Relaxed point defects in PdS2Rb2 (Immm)

Each is one defect in a periodic cell, named by the atoms that it adds and removes. Nearby atoms may have rearranged, and its site needn't be the most stable one. Unless it was free, the lattice is the bulk crystal's, which may come from another functional.

P in place of one S atom (PPd10Rb20S19, charge +1), relaxed in r2SCAN+rVV10:
50
Lattice="-4.8725 -3.6495 -9.0887 4.8725 10.9485 -1.8177 9.745 0 -7.271" pbc="T T T"
P 5.267 -2.608 -14.542
S 4.874 2.027 -14.529
Rb 7.879 3.661 -14.544
S 4.868 5.14 -14.522
Pd 9.584 7.371 -14.383
Rb 2.984 -0.005 -12.693
Rb 6.741 -0.031 -12.679
Pd 4.861 3.582 -12.72
Rb 2.961 7.306 -12.717
Rb 6.629 7.285 -12.681
S 9.68 5.751 -12.632
Rb 1.846 3.663 -10.953
Pd -0.006 0.054 -10.928
S 4.828 2.075 -10.889
Rb 7.83 3.658 -10.922
S 4.853 5.127 -10.932
S 4.721 -2.076 -10.787
Pd 9.73 7.302 -10.834
S 9.629 1.585 -9.196
S 0.008 -1.485 -9.119
Rb -2.996 -0.03 -9.121
Rb 6.648 -0.007 -9.098
S -0.021 1.607 -9.11
Pd 4.863 3.622 -9.081
S 9.8 5.734 -9.064
S 0.272 6.097 -9.086
Rb 3.394 7.256 -9.121
Rb 6.819 7.301 -9.102
Rb 12.778 7.325 -9.115
Rb 2.971 0.042 -9.003
S 9.785 8.823 -9.02
Pd 9.597 0.07 -7.431
Pd -0.007 0.047 -7.302
Rb 7.888 3.638 -7.279
Rb 1.874 3.67 -7.259
S 4.912 5.162 -7.265
S 4.89 2.101 -7.246
Pd 9.772 7.246 -7.238
S 0.048 -1.503 -5.497
S -0.007 1.577 -5.491
Rb 2.958 7.301 -5.531
Rb 6.729 7.296 -5.479
Rb 3.023 0.009 -5.425
Rb 6.695 0.001 -5.413
Pd 4.882 3.645 -5.446
Pd -0.023 0.032 -3.708
S 4.853 5.218 -3.669
S 4.81 9.404 -3.745
S 4.862 2.128 -3.615
Rb 1.853 3.65 -3.648
